Relaxed point defects in Ga3SbAs2 (Cmc21)

Each is one defect in a periodic cell, named by the atoms that it adds and removes. Nearby atoms may have rearranged, and its site needn't be the most stable one. Unless it was free, the lattice is the bulk crystal's, which may come from another functional.

One As vacancy (As15Ga24Sb8, charge +3), relaxed in r2SCAN:
47
Lattice="-8.2078 0 6.7605 -8.2078 0 -6.7605 -6.1558 -10.6731 0" pbc="T T T"
Sb -8.204 -4.75 -4.262
Sb -12.341 -4.731 -4.32
As -6.141 -1.124 -4.263
As -14.364 -8.396 -4.203
As -10.234 -8.392 -4.204
As -10.178 -1.107 -4.231
Ga -10.269 -6.071 -3.463
Ga -12.3 -9.479 -3.392
Ga -14.35 -6.088 -3.414
Ga -8.155 -2.277 -3.386
Ga -16.374 -9.51 -3.28
Ga -11.83 -2.493 -3.158
As -12.294 -9.456 -0.871
Sb -18.473 -5.969 -0.893
Sb -10.305 -5.972 -0.873
Sb -6.184 -5.976 -0.894
As -8.256 -2.288 -0.881
As -4.058 -2.28 -0.875
As -20.501 -9.458 -0.756
As -16.406 -9.508 -0.806
As -8.193 -9.503 -0.799
Sb -14.379 -5.95 -0.841
As -16.434 -2.261 -0.782
As -12.275 -2.263 -0.798
Ga -6.156 -1.155 -0.547
Ga -8.232 -4.611 -0.155
Ga -4.127 -4.616 -0.162
Ga -16.439 -4.608 -0.085
Ga -12.327 -4.601 -0.066
Ga -14.354 -8.427 0.038
Ga -14.348 -1.133 -0.02
Ga -10.236 -1.123 0.039
Ga -2.057 -1.12 0.039
Ga -18.414 -8.397 0.1
Ga -10.237 -8.43 0.052
Ga -6.17 -8.395 0.102
Sb -8.167 -4.745 2.446
As -14.381 -8.478 2.514
As -10.206 -8.451 2.527
Sb -12.312 -4.736 2.514
As -10.31 -1.096 2.537
Ga -14.36 -6.128 3.271
Ga -10.251 -6.092 3.274
Ga -12.339 -2.262 3.386
Ga -16.425 -9.495 3.489
Ga -12.293 -9.021 3.611
Ga -8.699 -2.514 3.625

One As vacancy (As15Ga24Sb8, charge -3), loosely relaxed in r2SCAN:
47
Lattice="-8.2078 0 6.7605 -8.2078 0 -6.7605 -6.1558 -10.6731 0" pbc="T T T"
Sb -8.256 -4.644 -4.284
As -10.227 -8.394 -4.179
As -10.223 -1.036 -4.186
As -6.178 -0.948 -4.175
Ga -14.444 -7.955 -4.092
Sb -12.657 -4.818 -4.112
Ga -10.36 -6.017 -3.51
Ga -12.222 -2.295 -3.393
Ga -16.33 -9.349 -3.321
Ga -12.417 -9.199 -3.274
Ga -8.18 -2.165 -3.318
Sb -14.379 -6.022 -1.184
Sb -6.156 -5.864 -0.983
Sb -18.512 -5.904 -0.862
Sb -10.274 -5.915 -0.878
As -12.313 -2.225 -0.862
As -16.443 -9.498 -0.777
As -12.305 -9.467 -0.76
As -20.566 -9.433 -0.791
As -8.179 -9.44 -0.802
As -16.39 -2.264 -0.842
As -8.206 -2.221 -0.802
As -4.091 -2.219 -0.807
Ga -12.431 -4.603 -0.156
Ga -16.347 -4.632 -0.128
Ga -8.208 -4.575 -0.021
Ga -4.14 -4.548 0.043
Ga -14.357 -1.088 0.04
Ga -18.477 -8.388 0.091
Ga -10.258 -8.38 0.123
Ga -14.383 -8.341 0.099
Ga -10.28 -1.133 0.075
Ga -6.146 -1.103 0.08
Ga -2.019 -1.091 0.054
Ga -6.173 -8.233 0.201
Sb -7.817 -5.073 2.546
Sb -12.295 -4.612 2.454
As -14.373 -8.396 2.564
As -10.292 -8.367 2.605
As -10.192 -1.209 2.589
As -6.12 -1.136 2.579
Ga -14.361 -6.016 3.208
Ga -10.193 -5.979 3.256
Ga -8.087 -2.442 3.41
Ga -16.387 -9.515 3.459
Ga -12.322 -9.477 3.459
Ga -12.345 -2.153 3.455

One As vacancy (As15Ga24Sb8, charge +1), loosely relaxed in r2SCAN:
47
Lattice="-8.2078 0 6.7605 -8.2078 0 -6.7605 -6.1558 -10.6731 0" pbc="T T T"
Sb -12.343 -4.841 -4.25
Sb -8.07 -4.681 -4.304
As -10.21 -8.389 -4.189
As -10.288 -1.25 -4.205
As -6.226 -0.953 -4.187
Ga -14.078 -6.911 -3.901
Ga -10.142 -6.021 -3.517
Ga -12.366 -9.254 -3.338
Ga -12.385 -2.346 -3.303
Ga -8.168 -2.225 -3.292
Ga -16.896 -9.783 -3.151
Sb -14.39 -6.054 -1.159
Sb -18.499 -5.931 -0.868
Sb -10.248 -5.92 -0.887
Sb -6.146 -5.808 -0.928
As -16.447 -9.527 -0.761
As -12.319 -9.489 -0.832
As -20.574 -9.447 -0.754
As -16.425 -2.257 -0.822
As -12.37 -2.251 -0.823
As -8.233 -2.243 -0.797
As -4.116 -2.189 -0.833
As -8.142 -9.434 -0.723
Ga -16.361 -4.628 -0.184
Ga -12.401 -4.638 -0.195
Ga -4.077 -4.506 -0.065
Ga -10.269 -8.393 0.043
Ga -8.222 -4.568 -0.027
Ga -6.178 -1.131 0.041
Ga -2.057 -1.109 0.036
Ga -18.488 -8.389 0.095
Ga -14.336 -8.379 0.056
Ga -10.299 -1.19 0.072
Ga -14.409 -1.11 0.067
Ga -6.119 -8.181 0.164
As -14.379 -8.422 2.534
Sb -12.282 -4.644 2.458
As -10.34 -8.342 2.55
Sb -7.931 -4.935 2.555
As -10.234 -1.214 2.582
As -6.157 -1.141 2.557
Ga -14.264 -6.102 3.24
Ga -10.183 -5.987 3.288
Ga -12.368 -2.158 3.446
Ga -16.373 -9.555 3.486
Ga -12.368 -9.512 3.462
Ga -8.136 -2.348 3.455

One As vacancy (As15Ga24Sb8, charge -1), loosely relaxed in r2SCAN:
47
Lattice="-8.2078 0 6.7605 -8.2078 0 -6.7605 -6.1558 -10.6731 0" pbc="T T T"
Sb -8.188 -4.674 -4.289
As -10.201 -8.373 -4.182
As -10.208 -1.037 -4.179
As -6.178 -0.949 -4.175
Sb -12.649 -4.845 -4.077
Ga -14.403 -7.606 -3.931
Ga -10.314 -5.995 -3.533
Ga -16.253 -9.309 -3.411
Ga -12.212 -2.287 -3.387
Ga -12.385 -9.211 -3.339
Ga -8.171 -2.181 -3.329
Sb -14.402 -6.073 -1.205
Sb -18.546 -5.925 -0.865
Sb -10.267 -5.914 -0.873
Sb -6.149 -5.834 -0.919
As -12.33 -2.231 -0.855
As -16.462 -9.531 -0.827
As -12.333 -9.479 -0.811
As -20.586 -9.44 -0.75
As -8.177 -9.438 -0.754
As -16.401 -2.265 -0.824
As -8.216 -2.247 -0.795
As -4.093 -2.219 -0.793
Ga -16.376 -4.649 -0.193
Ga -12.434 -4.612 -0.214
Ga -14.421 -8.432 0.05
Ga -8.216 -4.58 -0.008
Ga -18.461 -8.412 0.085
Ga -10.3 -8.386 0.101
Ga -4.114 -4.53 0.07
Ga -10.282 -1.153 0.072
Ga -14.37 -1.112 0.055
Ga -6.16 -1.12 0.061
Ga -2.025 -1.105 0.078
Ga -6.17 -8.227 0.184
As -14.372 -8.405 2.537
Sb -12.332 -4.636 2.461
As -10.302 -8.376 2.594
Sb -7.866 -5.029 2.598
As -10.196 -1.204 2.594
As -6.108 -1.127 2.573
Ga -14.346 -6.079 3.232
Ga -10.224 -6.008 3.244
Ga -8.08 -2.379 3.438
Ga -16.37 -9.52 3.469
Ga -12.326 -9.48 3.453
Ga -12.334 -2.159 3.46

One As vacancy (As15Ga24Sb8, charge +2, atomic moments summing to 0.4 μB), relaxed in r2SCAN:
47
Lattice="-8.2078 0 6.7605 -8.2078 0 -6.7605 -6.1558 -10.6731 0" pbc="T T T"
Sb -8.171 -4.775 -4.265
Sb -12.34 -4.566 -4.251
As -14.318 -8.386 -4.225
As -10.235 -8.353 -4.21
As -10.223 -1.135 -4.216
As -6.172 -1.135 -4.206
Ga -14.293 -6.069 -3.456
Ga -10.286 -6.007 -3.468
Ga -12.274 -9.481 -3.379
Ga -8.2 -2.305 -3.358
Ga -16.333 -9.512 -3.333
Ga -12.29 -2.095 -3.277
As -12.28 -9.452 -0.854
Sb -18.486 -5.97 -0.879
Sb -14.378 -5.971 -0.866
Sb -10.293 -5.969 -0.875
Sb -6.163 -5.98 -0.893
As -8.256 -2.298 -0.857
As -4.044 -2.293 -0.866
As -20.487 -9.508 -0.777
As -16.394 -9.509 -0.832
As -8.185 -9.507 -0.824
As -12.301 -2.252 -0.816
As -16.414 -2.248 -0.762
Ga -6.14 -1.158 -0.523
Ga -16.431 -4.612 -0.096
Ga -12.336 -4.592 -0.108
Ga -8.218 -4.624 -0.126
Ga -4.13 -4.62 -0.085
Ga -10.262 -1.128 0.017
Ga -18.418 -8.417 0.08
Ga -14.356 -8.439 0.062
Ga -10.212 -8.43 0.068
Ga -6.145 -8.42 0.071
Ga -14.312 -1.141 0.062
Ga -2.048 -1.111 0.063
As -14.304 -8.535 2.533
As -10.184 -8.442 2.535
Sb -12.308 -4.724 2.486
Sb -8.166 -4.749 2.475
As -10.33 -1.098 2.531
Ga -14.31 -6.174 3.27
Ga -10.268 -6.095 3.286
Ga -12.353 -2.265 3.405
Ga -16.408 -9.48 3.454
Ga -12.204 -9.414 3.528
Ga -8.679 -2.486 3.638

One As vacancy (As15Ga24Sb8, charge -2, atomic moments summing to 0.6 μB), loosely relaxed in r2SCAN:
47
Lattice="-8.2078 0 6.7605 -8.2078 0 -6.7605 -6.1558 -10.6731 0" pbc="T T T"
Sb -8.218 -4.656 -4.291
As -10.217 -8.379 -4.178
As -10.215 -1.038 -4.18
As -6.178 -0.948 -4.173
Sb -12.644 -4.817 -4.092
Ga -14.462 -7.843 -4.03
Ga -10.327 -6.002 -3.513
Ga -16.328 -9.344 -3.351
Ga -12.217 -2.286 -3.389
Ga -12.408 -9.195 -3.315
Ga -8.173 -2.174 -3.319
Sb -14.39 -6.037 -1.19
Sb -6.141 -5.856 -0.959
Sb -18.53 -5.912 -0.868
Sb -10.258 -5.911 -0.865
As -12.32 -2.222 -0.858
As -16.466 -9.515 -0.798
As -12.322 -9.474 -0.793
As -20.585 -9.433 -0.772
As -8.179 -9.435 -0.782
As -16.396 -2.258 -0.83
As -8.208 -2.235 -0.791
As -4.092 -2.215 -0.8
Ga -16.367 -4.634 -0.163
Ga -12.421 -4.599 -0.19
Ga -8.188 -4.581 -0.009
Ga -14.363 -1.095 0.049
Ga -18.482 -8.394 0.09
Ga -14.406 -8.394 0.06
Ga -10.284 -8.388 0.107
Ga -4.125 -4.534 0.054
Ga -10.278 -1.144 0.079
Ga -6.151 -1.108 0.073
Ga -2.025 -1.091 0.066
Ga -6.177 -8.228 0.205
As -14.378 -8.395 2.543
Sb -12.302 -4.625 2.452
As -10.307 -8.377 2.597
Sb -7.808 -5.069 2.587
As -10.191 -1.211 2.592
As -6.111 -1.128 2.578
Ga -14.349 -6.043 3.212
Ga -10.192 -5.995 3.243
Ga -8.076 -2.412 3.429
Ga -16.38 -9.519 3.461
Ga -12.335 -9.476 3.458
Ga -12.34 -2.156 3.455

One As vacancy (As15Ga24Sb8, charge -4, atomic moments summing to 0.6 μB), loosely relaxed in r2SCAN:
47
Lattice="-8.2078 0 6.7605 -8.2078 0 -6.7605 -6.1558 -10.6731 0" pbc="T T T"
Sb -8.269 -4.647 -4.272
As -10.237 -8.39 -4.188
As -10.243 -1.011 -4.175
As -6.164 -1.001 -4.18
Ga -14.328 -7.722 -4.061
Sb -12.708 -4.959 -4.113
Ga -10.368 -6.015 -3.513
Ga -16.181 -9.278 -3.385
Ga -12.23 -2.381 -3.431
Ga -12.464 -9.254 -3.323
Ga -8.207 -2.158 -3.329
Sb -14.393 -5.995 -1.149
Sb -6.173 -5.912 -0.96
Sb -18.509 -5.913 -0.866
Sb -10.277 -5.918 -0.872
As -12.313 -2.249 -0.876
As -20.535 -9.452 -0.814
As -16.407 -9.487 -0.805
As -12.301 -9.479 -0.771
As -8.175 -9.446 -0.815
As -16.407 -2.247 -0.841
As -8.213 -2.222 -0.807
As -4.099 -2.239 -0.785
Ga -16.362 -4.615 -0.115
Ga -12.427 -4.609 -0.129
Ga -8.208 -4.573 -0.014
Ga -4.156 -4.587 0.049
Ga -14.345 -1.105 0.029
Ga -18.448 -8.401 0.081
Ga -10.253 -8.389 0.113
Ga -14.363 -8.337 0.106
Ga -10.293 -1.118 0.056
Ga -6.155 -1.104 0.094
Ga -2.026 -1.09 0.071
Ga -6.15 -8.312 0.262
Sb -12.293 -4.637 2.48
As -14.354 -8.396 2.571
As -10.241 -8.37 2.594
Sb -7.87 -4.943 2.579
As -6.137 -1.154 2.59
As -10.249 -1.147 2.581
Ga -14.375 -6.015 3.227
Ga -10.187 -5.987 3.251
Ga -16.407 -9.479 3.444
Ga -12.277 -9.489 3.435
Ga -8.185 -2.373 3.399
Ga -12.352 -2.177 3.472

One Sb vacancy (As16Ga24Sb7, charge +3), relaxed in r2SCAN:
47
Lattice="-8.2078 0 6.7605 -8.2078 0 -6.7605 -6.1558 -10.6731 0" pbc="T T T"
Sb -12.278 -4.704 -4.291
Sb -8.152 -4.635 -4.299
As -14.381 -8.441 -4.217
As -10.256 -8.42 -4.208
As -10.246 -1.159 -4.202
As -6.187 -1.166 -4.238
Ga -14.343 -6.114 -3.476
Ga -10.21 -6.091 -3.469
Ga -16.414 -9.539 -3.325
Ga -12.317 -9.511 -3.343
Ga -12.298 -2.24 -3.32
Ga -8.21 -2.208 -3.261
Sb -18.504 -5.988 -0.896
Sb -6.14 -5.977 -0.874
As -20.529 -9.521 -0.802
As -16.447 -9.525 -0.835
As -12.326 -9.527 -0.844
As -8.213 -9.516 -0.838
Sb -14.44 -6.006 -0.836
Sb -10.216 -5.99 -0.833
As -16.417 -2.236 -0.82
As -12.304 -2.215 -0.815
As -8.188 -2.228 -0.812
As -4.087 -2.204 -0.806
Ga -12.334 -4.597 -0.515
Ga -4.107 -4.554 -0.151
Ga -16.464 -4.563 -0.145
Ga -8.181 -4.557 -0.138
Ga -14.378 -8.491 0.04
Ga -10.276 -8.484 0.04
Ga -14.368 -1.151 0.027
Ga -10.238 -1.145 0.027
Ga -18.477 -8.453 0.081
Ga -6.163 -8.449 0.072
Ga -6.151 -1.13 0.067
Ga -2.018 -1.126 0.062
As -14.358 -8.527 2.509
As -10.3 -8.505 2.512
Sb -8.188 -4.657 2.465
As -10.215 -1.182 2.522
As -6.144 -1.165 2.564
Ga -9.951 -6.294 3.336
Ga -16.448 -9.544 3.431
Ga -14.653 -6.313 3.358
Ga -12.321 -9.561 3.484
Ga -8.183 -2.228 3.49
Ga -12.306 -1.788 3.566

One Sb vacancy (As16Ga24Sb7, charge -3), loosely relaxed in r2SCAN:
47
Lattice="-8.2078 0 6.7605 -8.2078 0 -6.7605 -6.1558 -10.6731 0" pbc="T T T"
As -14.348 -8.437 -4.24
As -10.251 -8.399 -4.199
Sb -12.35 -4.719 -4.194
Sb -7.959 -4.745 -4.222
As -6.015 -1.281 -4.205
As -10.262 -1.163 -4.23
Ga -12.272 -9.601 -3.355
Ga -16.478 -9.466 -3.385
Ga -14.474 -6.108 -3.428
Ga -10.192 -6.033 -3.412
Ga -8.151 -2.239 -3.358
Ga -12.294 -2.248 -3.266
Sb -6.116 -5.924 -1.031
As -4.087 -2.329 -0.992
As -20.53 -9.525 -0.853
As -16.429 -9.514 -0.853
Sb -18.495 -5.946 -0.89
As -16.416 -2.253 -0.858
As -12.316 -9.542 -0.83
As -8.233 -9.504 -0.827
Sb -14.279 -5.913 -0.832
Sb -10.433 -5.872 -0.759
As -12.329 -2.318 -0.795
As -8.212 -2.269 -0.848
Ga -16.416 -4.6 -0.072
Ga -8.221 -4.638 -0.11
Ga -6.152 -8.367 0.009
Ga -4.124 -4.576 -0.006
Ga -10.274 -1.155 0.03
Ga -6.102 -1.214 -0.02
Ga -2.107 -1.19 -0.009
Ga -18.482 -8.414 0.056
Ga -14.381 -8.415 0.058
Ga -10.283 -8.381 0.09
Ga -14.354 -1.151 0.054
Ga -12.434 -4.509 0.652
As -14.35 -8.37 2.545
Sb -8.454 -4.801 2.525
As -10.239 -1.174 2.532
As -6.116 -1.197 2.517
As -10.335 -8.236 2.585
Ga -13.631 -5.923 2.967
Ga -12.045 -2.938 3.095
Ga -11.006 -5.676 3.275
Ga -16.397 -9.527 3.403
Ga -12.314 -9.543 3.352
Ga -8.184 -2.285 3.381

One Sb vacancy (As16Ga24Sb7, charge +1), loosely relaxed in r2SCAN:
47
Lattice="-8.2078 0 6.7605 -8.2078 0 -6.7605 -6.1558 -10.6731 0" pbc="T T T"
As -14.37 -8.393 -4.258
As -10.235 -8.371 -4.23
Sb -12.292 -4.723 -4.241
Sb -7.952 -4.728 -4.225
As -10.274 -1.165 -4.17
As -6.193 -1.153 -4.227
Ga -14.418 -6.074 -3.474
Ga -10.16 -6.045 -3.464
Ga -12.3 -9.48 -3.355
Ga -16.414 -9.487 -3.344
Ga -8.206 -2.26 -3.264
Ga -12.31 -2.311 -3.229
Sb -6.101 -5.932 -1.092
Sb -18.539 -5.959 -1.009
As -20.515 -9.56 -0.844
As -16.453 -9.547 -0.842
As -12.323 -9.549 -0.846
As -8.197 -9.519 -0.836
Sb -14.439 -6.025 -0.835
Sb -10.308 -5.989 -0.81
As -16.422 -2.287 -0.821
As -8.221 -2.271 -0.792
As -4.087 -2.258 -0.807
As -12.332 -2.425 -0.669
Ga -16.494 -4.612 -0.081
Ga -8.182 -4.634 -0.144
Ga -4.126 -4.627 -0.079
Ga -18.491 -8.41 0.015
Ga -6.131 -8.387 -0.018
Ga -14.355 -1.19 0.021
Ga -10.301 -1.18 0.037
Ga -14.387 -8.513 0.059
Ga -10.266 -8.484 0.05
Ga -6.157 -1.175 0.061
Ga -2.022 -1.152 0.055
Ga -12.403 -4.795 0.229
As -14.271 -8.355 2.515
As -10.322 -8.436 2.522
Sb -8.416 -4.806 2.485
As -10.177 -1.081 2.539
As -6.151 -1.228 2.588
Ga -13.628 -5.915 2.944
Ga -10.802 -6.054 3.087
Ga -12.325 -9.592 3.407
Ga -16.36 -9.409 3.419
Ga -8.213 -2.332 3.447
Ga -12.279 -1.752 3.569

One Sb vacancy (As16Ga24Sb7, charge -1), loosely relaxed in r2SCAN:
47
Lattice="-8.2078 0 6.7605 -8.2078 0 -6.7605 -6.1558 -10.6731 0" pbc="T T T"
As -14.364 -8.347 -4.179
As -10.253 -8.348 -4.214
Sb -7.951 -4.76 -4.215
Sb -12.291 -4.712 -4.204
As -10.272 -1.177 -4.22
As -6.126 -1.15 -4.238
Ga -16.429 -9.491 -3.358
Ga -12.304 -9.51 -3.358
Ga -10.166 -6.018 -3.394
Ga -8.168 -2.249 -3.356
Ga -14.413 -6.022 -3.339
Ga -12.29 -2.269 -3.244
Sb -18.542 -5.924 -1.038
Sb -6.138 -5.931 -1.005
As -4.092 -2.353 -1.037
As -20.557 -9.515 -0.863
As -16.402 -2.271 -0.873
As -8.209 -2.273 -0.863
As -16.425 -9.486 -0.846
As -12.331 -9.53 -0.849
As -8.221 -9.524 -0.83
Sb -14.205 -5.852 -0.653
Sb -10.398 -5.891 -0.721
As -12.299 -2.292 -0.729
Ga -16.45 -4.617 -0.1
Ga -8.208 -4.622 -0.08
Ga -4.119 -4.585 -0.053
Ga -6.091 -1.213 -0.06
Ga -18.501 -8.379 0.005
Ga -6.165 -8.366 0.042
Ga -2.092 -1.207 -0.036
Ga -14.363 -1.134 0.042
Ga -10.232 -1.121 0.034
Ga -14.371 -8.414 0.085
Ga -10.28 -8.433 0.057
Ga -12.238 -4.444 0.719
As -10.322 -8.441 2.525
As -6.108 -1.258 2.521
As -10.214 -1.125 2.524
As -14.358 -8.449 2.557
Sb -8.459 -4.825 2.553
Ga -12.246 -2.55 3.02
Ga -13.733 -6.075 3.109
Ga -10.954 -6.043 3.05
Ga -12.34 -9.613 3.364
Ga -16.425 -9.509 3.414
Ga -8.209 -2.31 3.381

One Sb vacancy (As16Ga24Sb7, charge -2, atomic moments summing to 0.6 μB), loosely relaxed in r2SCAN:
47
Lattice="-8.2078 0 6.7605 -8.2078 0 -6.7605 -6.1558 -10.6731 0" pbc="T T T"
As -14.357 -8.422 -4.233
As -10.251 -8.383 -4.208
Sb -12.333 -4.727 -4.204
Sb -7.976 -4.735 -4.222
As -6.028 -1.255 -4.199
As -10.271 -1.167 -4.212
Ga -12.276 -9.576 -3.357
Ga -16.477 -9.464 -3.381
Ga -14.448 -6.098 -3.422
Ga -10.187 -6.035 -3.422
Ga -8.152 -2.226 -3.341
Ga -12.286 -2.279 -3.244
Sb -6.114 -5.931 -1.042
As -4.082 -2.335 -0.987
As -20.536 -9.537 -0.852
As -16.441 -9.508 -0.852
Sb -18.524 -5.929 -0.948
As -12.316 -9.546 -0.833
As -8.242 -9.507 -0.82
Sb -14.288 -5.922 -0.79
Sb -10.415 -5.882 -0.753
As -16.41 -2.255 -0.849
As -8.21 -2.268 -0.835
As -12.312 -2.33 -0.737
Ga -16.442 -4.602 -0.09
Ga -8.204 -4.636 -0.111
Ga -18.497 -8.4 0.03
Ga -6.159 -8.378 0.002
Ga -4.129 -4.58 -0.027
Ga -6.095 -1.218 -0.021
Ga -2.098 -1.192 -0.008
Ga -14.383 -8.444 0.064
Ga -10.291 -8.396 0.091
Ga -14.355 -1.158 0.068
Ga -10.254 -1.14 0.052
Ga -12.396 -4.541 0.62
As -14.356 -8.39 2.545
Sb -8.435 -4.8 2.528
As -10.217 -1.152 2.545
As -6.094 -1.208 2.533
As -10.345 -8.248 2.578
Ga -13.669 -5.945 2.95
Ga -12.071 -2.843 3.105
Ga -11.004 -5.69 3.172
Ga -12.316 -9.552 3.358
Ga -16.407 -9.516 3.414
Ga -8.173 -2.283 3.388

One Sb vacancy (As16Ga24Sb7, charge -4, atomic moments summing to 0.6 μB), relaxed in r2SCAN:
47
Lattice="-8.2078 0 6.7605 -8.2078 0 -6.7605 -6.1558 -10.6731 0" pbc="T T T"
As -14.343 -8.424 -4.227
As -10.236 -8.415 -4.203
Sb -12.319 -4.719 -4.199
Sb -8.011 -4.745 -4.228
As -6.068 -1.267 -4.207
As -10.276 -1.154 -4.221
Ga -12.28 -9.601 -3.364
Ga -16.466 -9.472 -3.376
Ga -14.428 -6.085 -3.414
Ga -10.177 -6.051 -3.43
Ga -8.191 -2.247 -3.352
Ga -12.324 -2.233 -3.265
Sb -18.499 -5.947 -0.97
Sb -6.12 -5.93 -1.017
As -4.113 -2.314 -0.951
As -16.431 -2.27 -0.855
As -20.521 -9.523 -0.844
As -16.412 -9.511 -0.838
As -12.306 -9.542 -0.83
As -8.205 -9.528 -0.844
Sb -14.245 -5.891 -0.814
Sb -10.39 -5.906 -0.803
As -12.335 -2.338 -0.798
As -8.221 -2.276 -0.837
Ga -16.429 -4.628 -0.084
Ga -8.204 -4.647 -0.093
Ga -6.151 -8.366 0.023
Ga -4.11 -4.589 -0.018
Ga -14.365 -1.161 0.046
Ga -10.292 -1.164 0.049
Ga -6.117 -1.208 0.015
Ga -2.113 -1.198 0.005
Ga -18.469 -8.39 0.053
Ga -14.359 -8.392 0.077
Ga -10.247 -8.406 0.072
Ga -12.325 -4.546 0.682
Sb -8.385 -4.799 2.532
As -6.165 -1.169 2.539
As -14.339 -8.278 2.566
As -10.299 -8.27 2.564
As -10.331 -1.24 2.554
Ga -13.62 -5.72 3.002
Ga -10.962 -5.67 3.108
Ga -12.221 -3.048 3.138
Ga -16.348 -9.564 3.363
Ga -12.323 -9.5 3.357
Ga -8.234 -2.282 3.381

One Ga vacancy (As16Ga23Sb8, charge -3), loosely relaxed in r2SCAN:
47
Lattice="-8.2078 0 6.7605 -8.2078 0 -6.7605 -6.1558 -10.6731 0" pbc="T T T"
Sb -12.278 -4.695 -4.573
Sb -8.189 -4.742 -4.259
As -14.366 -8.379 -4.245
As -10.253 -8.394 -4.225
As -10.292 -1.17 -4.225
As -6.176 -1.16 -4.206
Ga -14.247 -6.015 -3.492
Ga -10.337 -6.03 -3.484
Ga -16.395 -9.528 -3.362
Ga -12.323 -9.505 -3.374
Ga -12.332 -2.361 -3.332
Ga -8.242 -2.263 -3.323
Sb -14.364 -5.965 -0.885
Sb -10.231 -5.957 -0.882
As -20.528 -9.519 -0.815
As -16.404 -9.525 -0.829
As -12.31 -9.532 -0.834
As -8.2 -9.522 -0.821
Sb -18.773 -5.854 -0.764
As -4.172 -2.531 -0.777
As -16.457 -2.298 -0.817
As -12.333 -2.25 -0.843
As -8.225 -2.279 -0.82
Sb -5.786 -5.739 -0.749
Ga -16.515 -4.697 -0.138
Ga -8.091 -4.668 -0.143
Ga -12.301 -4.592 -0.085
Ga -18.446 -8.345 0.016
Ga -6.167 -8.279 -0.009
Ga -14.404 -1.164 0.035
Ga -10.27 -1.167 0.043
Ga -6.094 -1.198 -0.004
Ga -2.182 -1.211 -0.02
Ga -14.348 -8.427 0.072
Ga -10.255 -8.429 0.054
Sb -12.288 -4.71 2.501
Sb -8.193 -4.732 2.499
As -6.157 -1.164 2.549
As -14.354 -8.387 2.566
As -10.255 -8.407 2.555
As -10.279 -1.155 2.562
Ga -16.423 -9.506 3.425
Ga -12.309 -9.537 3.434
Ga -14.343 -6.054 3.422
Ga -10.234 -6.081 3.406
Ga -8.217 -2.261 3.445
Ga -12.336 -2.245 3.53

One Ga vacancy (As16Ga23Sb8, charge -2, atomic moments summing to 0.6 μB), loosely relaxed in r2SCAN:
47
Lattice="-8.2078 0 6.7605 -8.2078 0 -6.7605 -6.1558 -10.6731 0" pbc="T T T"
Sb -12.266 -4.701 -4.588
As -14.371 -8.395 -4.242
As -10.265 -8.407 -4.212
Sb -8.197 -4.74 -4.234
As -10.276 -1.158 -4.224
As -6.16 -1.166 -4.207
Ga -14.237 -6.039 -3.493
Ga -10.339 -6.048 -3.461
Ga -16.405 -9.518 -3.352
Ga -12.331 -9.516 -3.368
Ga -12.305 -2.351 -3.344
Ga -8.227 -2.251 -3.327
Sb -14.413 -5.973 -0.887
Sb -10.211 -5.955 -0.865
As -12.327 -2.248 -0.86
As -20.553 -9.541 -0.821
As -16.425 -9.508 -0.827
As -12.312 -9.528 -0.835
As -8.209 -9.508 -0.825
Sb -18.786 -5.9 -0.776
Sb -5.741 -5.762 -0.767
As -4.126 -2.508 -0.789
As -16.456 -2.273 -0.827
As -8.204 -2.251 -0.829
Ga -16.549 -4.639 -0.1
Ga -12.321 -4.587 -0.112
Ga -8.078 -4.62 -0.115
Ga -18.501 -8.406 0.05
Ga -6.174 -8.295 -0.001
Ga -14.395 -1.179 0.043
Ga -10.276 -1.164 0.046
Ga -6.078 -1.196 0.001
Ga -2.166 -1.183 -0.01
Ga -14.359 -8.433 0.076
Ga -10.264 -8.428 0.063
Sb -12.306 -4.694 2.473
Sb -8.186 -4.731 2.515
As -6.138 -1.171 2.541
As -14.358 -8.403 2.563
As -10.267 -8.411 2.564
As -10.266 -1.158 2.555
Ga -16.423 -9.512 3.426
Ga -12.312 -9.546 3.431
Ga -14.332 -6.075 3.408
Ga -10.27 -6.072 3.37
Ga -8.197 -2.248 3.437
Ga -12.316 -2.235 3.521

One interstitial As atom (As17Ga24Sb8, charge +1), loosely relaxed in r2SCAN:
49
Lattice="-8.2078 0 6.7605 -8.2078 0 -6.7605 -6.1558 -10.6731 0" pbc="T T T"
As -13.134 -7.828 -4.695
Sb -8.184 -4.666 -4.272
As -10.078 -8.471 -4.182
Sb -12.178 -4.636 -4.246
As -10.196 -1.089 -4.195
As -6.127 -1.144 -4.183
Ga -10.167 -6.132 -3.463
Ga -12.128 -9.542 -3.263
Ga -14.274 -5.892 -3.326
Ga -12.261 -2.16 -3.294
Ga -8.179 -2.218 -3.283
Ga -16.556 -9.486 -3.249
Sb -6.123 -5.87 -0.996
Sb -18.453 -5.996 -0.866
Sb -10.225 -6.002 -0.867
As -20.468 -9.579 -0.833
As -12.277 -9.553 -0.794
As -8.207 -9.555 -0.837
As -16.392 -9.535 -0.788
Sb -14.331 -5.987 -0.768
As -16.382 -2.261 -0.814
As -8.183 -2.255 -0.813
As -4.053 -2.25 -0.817
As -12.282 -2.243 -0.828
Ga -6.122 -8.363 -0.229
Ga -16.421 -4.59 -0.103
Ga -12.243 -4.573 -0.119
Ga -8.184 -4.594 -0.116
Ga -4.065 -4.59 -0.099
Ga -14.326 -8.491 0.082
Ga -10.251 -8.453 0.112
Ga -18.427 -8.449 0.103
Ga -14.334 -1.186 0.081
Ga -10.226 -1.174 0.061
Ga -6.115 -1.191 0.051
Ga -2 -1.161 0.07
As -7.332 -7.753 2.102
As -14.34 -8.41 2.55
Sb -12.243 -4.657 2.477
Sb -8.231 -4.722 2.502
As -6.146 -1.188 2.546
As -10.419 -8.475 2.587
As -10.216 -1.179 2.558
Ga -14.314 -6.034 3.175
Ga -10.294 -6.14 3.297
Ga -16.309 -9.559 3.431
Ga -12.387 -9.579 3.433
Ga -12.286 -2.221 3.472
Ga -8.183 -2.24 3.481
